Relaxed structures from a DFT study of Rh(CH2CHCH2)3 adsorbed on Rh(111) precovered with 3.2 CH2CHCH2 per nm²

They can include metastable forms and reference structures, such as a clean host or a free molecule. Learned potentials proposed many of the starting structures, and made any amorphous part.

A slab (C24H40Rh101), relaxed in rev-vdW-DF2 with the first 50 atoms held:
165
Lattice="13.4753 0 0 -6.7377 11.67 0 0 0 27.5" pbc="T T F"
Rh 0 1.556 6
Rh 2.695 1.556 6
Rh 5.39 1.556 6
Rh 8.085 1.556 6
Rh 10.78 1.556 6
Rh -1.347 3.89 6
Rh 1.348 3.89 6
Rh 4.043 3.89 6
Rh 6.738 3.89 6
Rh 9.433 3.89 6
Rh -2.695 6.224 6
Rh 0 6.224 6
Rh 2.695 6.224 6
Rh 5.39 6.224 6
Rh 8.085 6.224 6
Rh -4.043 8.558 6
Rh -1.347 8.558 6
Rh 1.348 8.558 6
Rh 4.043 8.558 6
Rh 6.738 8.558 6
Rh -5.39 10.892 6
Rh -2.695 10.892 6
Rh 0 10.892 6
Rh 2.695 10.892 6
Rh 5.39 10.892 6
Rh 1.348 0.778 8.2
Rh 4.043 0.778 8.2
Rh 6.738 0.778 8.2
Rh 9.433 0.778 8.2
Rh 12.128 0.778 8.2
Rh 0 3.112 8.2
Rh 2.695 3.112 8.2
Rh 5.39 3.112 8.2
Rh 8.085 3.112 8.2
Rh 10.78 3.112 8.2
Rh -1.347 5.446 8.2
Rh 1.348 5.446 8.2
Rh 4.043 5.446 8.2
Rh 6.738 5.446 8.2
Rh 9.433 5.446 8.2
Rh -2.695 7.78 8.2
Rh 0 7.78 8.2
Rh 2.695 7.78 8.2
Rh 5.39 7.78 8.2
Rh 8.085 7.78 8.2
Rh -4.043 10.114 8.2
Rh -1.347 10.114 8.2
Rh 1.348 10.114 8.2
Rh 4.043 10.114 8.2
Rh 6.738 10.114 8.2
Rh 9.442 2.334 10.345
Rh 8.071 4.664 10.339
Rh 0.007 0.001 10.382
Rh -1.326 2.331 10.385
Rh 1.35 2.33 10.38
Rh 4.038 2.327 10.383
Rh 6.722 2.332 10.371
Rh -2.689 4.687 10.38
Rh 0.012 4.669 10.354
Rh 2.702 4.665 10.372
Rh 5.368 4.67 10.395
Rh -4.043 7.008 10.367
Rh -1.353 7 10.376
Rh 1.359 7.006 10.383
Rh 4.048 6.982 10.395
Rh 6.727 7.001 10.371
Rh 0.007 9.33 10.351
Rh 2.698 9.336 10.379
Rh 5.394 9.325 10.353
Rh 8.074 9.341 10.394
Rh -2.703 9.358 10.372
Rh -4.041 11.662 10.389
Rh -1.354 11.667 10.379
Rh 1.356 11.663 10.351
Rh 4.035 11.658 10.378
Rh 2.692 1.542 12.488
Rh 8.107 1.582 12.5
Rh 10.761 1.577 12.511
Rh -1.356 3.896 12.523
Rh 6.74 3.857 12.51
Rh 9.421 3.88 12.508
Rh -0.018 6.243 12.499
Rh 8.104 6.216 12.476
Rh 4.037 8.547 12.491
Rh -4.047 8.57 12.503
Rh -1.344 8.562 12.494
Rh 0.017 10.898 12.466
Rh 5.374 10.872 12.494
Rh 5.423 1.538 12.639
Rh 4.025 3.843 12.625
Rh 1.345 3.9 12.586
Rh 2.651 6.231 12.606
Rh 6.711 8.545 12.639
Rh 1.353 8.572 12.641
Rh -5.419 10.872 12.641
Rh -0.026 1.553 12.725
Rh -2.704 6.244 12.744
Rh 5.418 6.197 12.726
Rh 2.702 10.914 12.725
Rh -2.665 10.876 12.75
C 3.331 3.685 14.627
C 2.007 4.315 14.584
C 2.002 5.779 14.585
C 0.747 0.978 14.734
C 5.453 1.102 14.702
C 6.233 5.701 14.678
H 7.329 5.697 14.733
C 6.364 8.216 14.695
C 1.603 8.947 14.701
C 1.836 10.385 14.721
C -5.76 11.21 14.698
C 4.354 0.143 14.771
C -0.546 1.56 14.809
C -3.473 6.512 14.76
C 5.596 6.969 14.761
C -2.246 10.396 14.801
C 3.114 10.999 14.82
H -2.077 4.037 14.864
H 9.271 5.713 14.908
C -2.069 6.222 14.898
H 1.039 6.242 14.852
H 0.965 11.02 14.911
H 6.437 0.706 14.981
H 12.077 0.907 15.02
H 1.599 1.623 14.97
H 3.323 2.648 14.977
H -3.83 7.527 14.958
H -1.248 9.966 14.951
H 6.836 10.636 15.002
H 3.384 0.549 15.065
H 1.178 3.793 15.09
H 5.783 4.813 15.121
H 2.823 6.251 15.149
H -1.405 7.078 15.066
H 7.377 8.155 15.125
H 2.457 8.353 15.053
H 5.811 9.069 15.104
H 3.977 10.376 15.085
H 9.905 0.364 15.17
H 5.267 2.059 15.201
H -0.646 2.572 15.199
H 4.084 4.267 15.179
H 4.58 7.024 15.162
H 0.66 8.63 15.173
H -3.056 9.794 15.226
H -4.861 10.861 15.221
C -1.606 4.916 15.333
H -0.529 4.812 15.494
H 8.879 3.786 15.833
H 10.015 2.671 16.747
C 9.503 3.636 16.724
Rh -2.772 5.423 17.028
H 8.026 5.913 17.121
H -0.244 6.538 17.195
H -2.075 8.197 17.645
C -1.048 6.304 17.9
C 9.155 4.254 17.96
C 8.629 5.556 17.96
H -0.483 4.207 18.1
C -2.08 7.228 18.151
C -1.214 4.966 18.393
H 9.471 3.797 18.903
H 8.487 6.087 18.902
H -2.642 7.187 19.084
H -1.662 4.812 19.379

A slab (C24H40Rh101), relaxed in rev-vdW-DF2 with the first 50 atoms held:
165
Lattice="13.4753 0 0 -6.7377 11.67 0 0 0 27.5" pbc="T T F"
Rh 0 1.556 6
Rh 2.695 1.556 6
Rh 5.39 1.556 6
Rh 8.085 1.556 6
Rh 10.78 1.556 6
Rh -1.347 3.89 6
Rh 1.348 3.89 6
Rh 4.043 3.89 6
Rh 6.738 3.89 6
Rh 9.433 3.89 6
Rh -2.695 6.224 6
Rh 0 6.224 6
Rh 2.695 6.224 6
Rh 5.39 6.224 6
Rh 8.085 6.224 6
Rh -4.043 8.558 6
Rh -1.347 8.558 6
Rh 1.348 8.558 6
Rh 4.043 8.558 6
Rh 6.738 8.558 6
Rh -5.39 10.892 6
Rh -2.695 10.892 6
Rh 0 10.892 6
Rh 2.695 10.892 6
Rh 5.39 10.892 6
Rh 1.348 0.778 8.2
Rh 4.043 0.778 8.2
Rh 6.738 0.778 8.2
Rh 9.433 0.778 8.2
Rh 12.128 0.778 8.2
Rh 0 3.112 8.2
Rh 2.695 3.112 8.2
Rh 5.39 3.112 8.2
Rh 8.085 3.112 8.2
Rh 10.78 3.112 8.2
Rh -1.347 5.446 8.2
Rh 1.348 5.446 8.2
Rh 4.043 5.446 8.2
Rh 6.738 5.446 8.2
Rh 9.433 5.446 8.2
Rh -2.695 7.78 8.2
Rh 0 7.78 8.2
Rh 2.695 7.78 8.2
Rh 5.39 7.78 8.2
Rh 8.085 7.78 8.2
Rh -4.043 10.114 8.2
Rh -1.347 10.114 8.2
Rh 1.348 10.114 8.2
Rh 4.043 10.114 8.2
Rh 6.738 10.114 8.2
Rh -2.679 4.666 10.34
Rh 8.082 4.68 10.339
Rh -1.338 6.997 10.349
Rh 8.086 0.013 10.364
Rh 10.792 0.006 10.376
Rh -1.325 2.313 10.407
Rh 1.347 2.338 10.362
Rh 4.029 2.344 10.388
Rh 6.741 2.329 10.357
Rh 9.437 2.327 10.372
Rh 0.012 4.671 10.382
Rh 2.693 4.655 10.389
Rh 5.375 4.669 10.374
Rh -4.047 7.019 10.365
Rh 1.353 7.001 10.384
Rh 4.048 6.989 10.357
Rh 6.725 7.018 10.405
Rh -2.697 9.338 10.378
Rh 0.015 9.326 10.358
Rh 2.696 9.325 10.381
Rh 5.399 9.337 10.37
Rh 8.08 9.332 10.4
Rh -4.041 11.659 10.37
Rh -1.363 11.664 10.371
Rh 6.737 11.664 10.378
Rh 5.398 1.548 12.493
Rh 2.724 1.558 12.512
Rh -1.377 3.925 12.506
Rh 6.765 3.901 12.479
Rh 9.426 3.933 12.489
Rh -2.7 6.202 12.502
Rh 2.692 6.21 12.495
Rh 8.101 6.226 12.517
Rh 4.038 8.531 12.493
Rh -1.331 8.563 12.468
Rh -5.394 10.874 12.487
Rh 0.011 10.9 12.493
Rh 2.681 10.881 12.483
Rh 10.771 1.579 12.594
Rh 1.298 3.905 12.629
Rh 5.401 6.187 12.642
Rh -0.002 6.251 12.648
Rh -3.989 8.53 12.645
Rh 5.365 10.89 12.6
Rh 0.018 1.556 12.676
Rh 8.079 1.558 12.697
Rh 4.052 3.868 12.736
Rh 1.369 8.572 12.747
Rh 6.738 8.557 12.729
Rh -2.675 10.897 12.733
C 1.17 1.095 14.499
H 2.255 1.331 14.57
C -3.28 8.727 14.646
C 8.935 1.21 14.732
C 10.286 1.75 14.748
C 0.264 2.178 14.708
C 0.731 3.568 14.651
C 4.172 4.801 14.743
C 5.301 5.724 14.7
C 0.178 6.714 14.705
C 0.529 8.131 14.737
C 5.592 9.111 14.665
C 5.219 10.515 14.668
H 10.449 2.834 14.779
H 7.652 3.051 14.799
C 4.314 3.389 14.81
H -2.3 8.253 14.803
H 4.764 8.396 14.762
C 1.869 8.599 14.825
C 6.916 8.631 14.848
C -3.28 10.181 14.754
C -2.14 11.034 14.799
H 0.936 0.12 14.931
H 8.857 0.134 14.929
C 7.714 1.966 14.912
H 5.307 2.984 15.023
H -0.045 4.269 14.976
H 3.193 5.235 14.983
H 6.261 5.267 14.987
H -0.27 8.843 14.961
H -4.231 10.632 15.045
H -1.147 10.611 14.989
H 4.179 10.68 14.977
H 0.976 6.068 15.094
H -0.8 6.472 15.147
H 2.654 7.873 15.068
H 4.468 0.378 15.191
H 11.066 1.11 15.157
H 6.798 1.433 15.173
H -0.681 1.974 15.22
H 3.492 2.793 15.212
H 1.675 3.76 15.187
H 5.122 6.656 15.247
H 7.078 7.619 15.227
H -4.053 8.2 15.218
H 7.66 9.361 15.175
H 2.056 9.609 15.201
H 5.912 11.184 15.194
H 9.946 4.608 15.663
H 8.234 4.995 16.218
C 9.167 4.464 16.421
Rh 9.073 2.264 16.807
H 7.503 0.01 17.043
H 3.208 11.177 17.176
H 11.479 3.308 17.352
C 8.144 0.578 17.725
C 9.525 0.31 17.786
C 9.495 4.133 17.752
C 10.597 3.273 18
H 6.608 2.051 18.187
C 7.651 1.766 18.347
H 8.802 4.376 18.561
H 10.107 0.585 18.667
H 10.781 2.924 19.018
H 8.077 2.086 19.302

A slab (C24H40Rh101), relaxed in rev-vdW-DF2 with the first 50 atoms held:
165
Lattice="13.4753 0 0 -6.7377 11.67 0 0 0 27.5" pbc="T T F"
Rh 0 1.556 6
Rh 2.695 1.556 6
Rh 5.39 1.556 6
Rh 8.085 1.556 6
Rh 10.78 1.556 6
Rh -1.347 3.89 6
Rh 1.348 3.89 6
Rh 4.043 3.89 6
Rh 6.738 3.89 6
Rh 9.433 3.89 6
Rh -2.695 6.224 6
Rh 0 6.224 6
Rh 2.695 6.224 6
Rh 5.39 6.224 6
Rh 8.085 6.224 6
Rh -4.043 8.558 6
Rh -1.347 8.558 6
Rh 1.348 8.558 6
Rh 4.043 8.558 6
Rh 6.738 8.558 6
Rh -5.39 10.892 6
Rh -2.695 10.892 6
Rh 0 10.892 6
Rh 2.695 10.892 6
Rh 5.39 10.892 6
Rh 1.348 0.778 8.2
Rh 4.043 0.778 8.2
Rh 6.738 0.778 8.2
Rh 9.433 0.778 8.2
Rh 12.128 0.778 8.2
Rh 0 3.112 8.2
Rh 2.695 3.112 8.2
Rh 5.39 3.112 8.2
Rh 8.085 3.112 8.2
Rh 10.78 3.112 8.2
Rh -1.347 5.446 8.2
Rh 1.348 5.446 8.2
Rh 4.043 5.446 8.2
Rh 6.738 5.446 8.2
Rh 9.433 5.446 8.2
Rh -2.695 7.78 8.2
Rh 0 7.78 8.2
Rh 2.695 7.78 8.2
Rh 5.39 7.78 8.2
Rh 8.085 7.78 8.2
Rh -4.043 10.114 8.2
Rh -1.347 10.114 8.2
Rh 1.348 10.114 8.2
Rh 4.043 10.114 8.2
Rh 6.738 10.114 8.2
Rh 0.009 -0.001 10.36
Rh 5.393 0.01 10.37
Rh 4.047 2.329 10.359
Rh 6.74 2.337 10.385
Rh 9.44 2.333 10.358
Rh 12.121 2.327 10.368
Rh 1.351 2.351 10.38
Rh -2.694 4.678 10.37
Rh 0.008 4.661 10.361
Rh 2.695 4.665 10.384
Rh 5.401 4.666 10.362
Rh 8.072 4.658 10.384
Rh -4.038 6.997 10.359
Rh -1.346 7.005 10.384
Rh 1.355 7.002 10.359
Rh 4.037 6.997 10.37
Rh 6.742 7.012 10.371
Rh -5.389 9.338 10.386
Rh -2.686 9.334 10.363
Rh -0.013 9.325 10.384
Rh 5.396 9.331 10.359
Rh 2.697 9.352 10.385
Rh -4.057 11.661 10.384
Rh 1.353 11.663 10.361
Rh 4.043 11.667 10.384
Rh 8.085 1.55 12.491
Rh 0.001 1.567 12.505
Rh 2.704 1.551 12.511
Rh -1.357 3.877 12.507
Rh 4.053 3.898 12.491
Rh 9.449 3.898 12.514
Rh 0 6.215 12.49
Rh 5.401 6.241 12.51
Rh 8.088 6.223 12.512
Rh 4.047 8.539 12.514
Rh -4.037 8.56 12.493
Rh 1.359 8.557 12.514
Rh -2.678 10.908 12.51
Rh -0.004 10.887 12.508
Rh 5.4 10.896 12.493
Rh 5.399 1.545 12.645
Rh 10.795 1.561 12.642
Rh -2.688 6.211 12.644
Rh 2.709 6.223 12.636
Rh 6.754 8.543 12.649
Rh 1.353 3.88 12.728
Rh 6.75 3.892 12.729
Rh -1.337 8.558 12.73
Rh -5.382 10.903 12.723
Rh 2.706 10.887 12.712
C 9.478 0.3 14.718
C 10.571 1.267 14.716
C 5.557 1.888 14.718
C 5.827 3.322 14.727
C 1.371 4.927 14.718
C 2.461 5.9 14.701
C -2.514 6.549 14.718
C -2.247 7.983 14.729
C 6.989 8.867 14.72
C 7.154 10.314 14.719
C 1.529 3.518 14.829
C 7.114 3.917 14.834
C -0.961 8.586 14.833
C 2.904 10.559 14.805
C -5.087 11.014 14.833
H 8.47 0.701 14.892
H 4.961 3.979 14.891
H 0.364 5.328 14.892
H -3.116 8.633 14.897
H 6.237 10.904 14.863
H 11.526 0.889 15.108
H 6.371 1.26 15.109
H 4.584 1.601 15.14
H 10.317 2.251 15.134
H 2.517 3.118 15.087
H 7.967 3.281 15.097
H 3.417 5.538 15.106
H -1.7 5.919 15.101
H -3.488 6.264 15.14
H 2.195 6.883 15.109
H -0.103 7.957 15.097
H 7.864 8.3 15.07
H 3.896 10.166 15.055
H -4.191 10.462 15.137
H 1.631 0.384 15.17
H 0.686 2.921 15.189
H 7.189 4.949 15.191
H 6.054 8.508 15.171
H -0.891 9.619 15.187
H 2.073 9.947 15.166
H 3.503 8.259 16.256
H 1.156 6.508 17.091
H 1.348 10.738 17.157
C 3.684 8.093 17.319
H 4.12 7.122 17.566
H -0.089 9.681 17.633
H -0.424 7.236 17.715
H 3.83 10.22 17.746
C 0.602 6.928 17.931
C 0.875 10.11 17.914
C 3.917 9.209 18.157
Rh 2.029 8.428 18.797
H 2.972 5.868 18.868
C 0.958 6.592 19.253
C 1.183 10.331 19.277
H 1.943 11.07 19.547
C 2.317 6.372 19.581
C 4.002 9.027 19.563
H 4.465 8.127 19.969
H 0.225 6.708 20.054
H -0.293 8.985 20.124
H 4.057 9.907 20.208
C 0.696 9.429 20.256
H 2.59 6.252 20.631
H 1.026 9.536 21.291
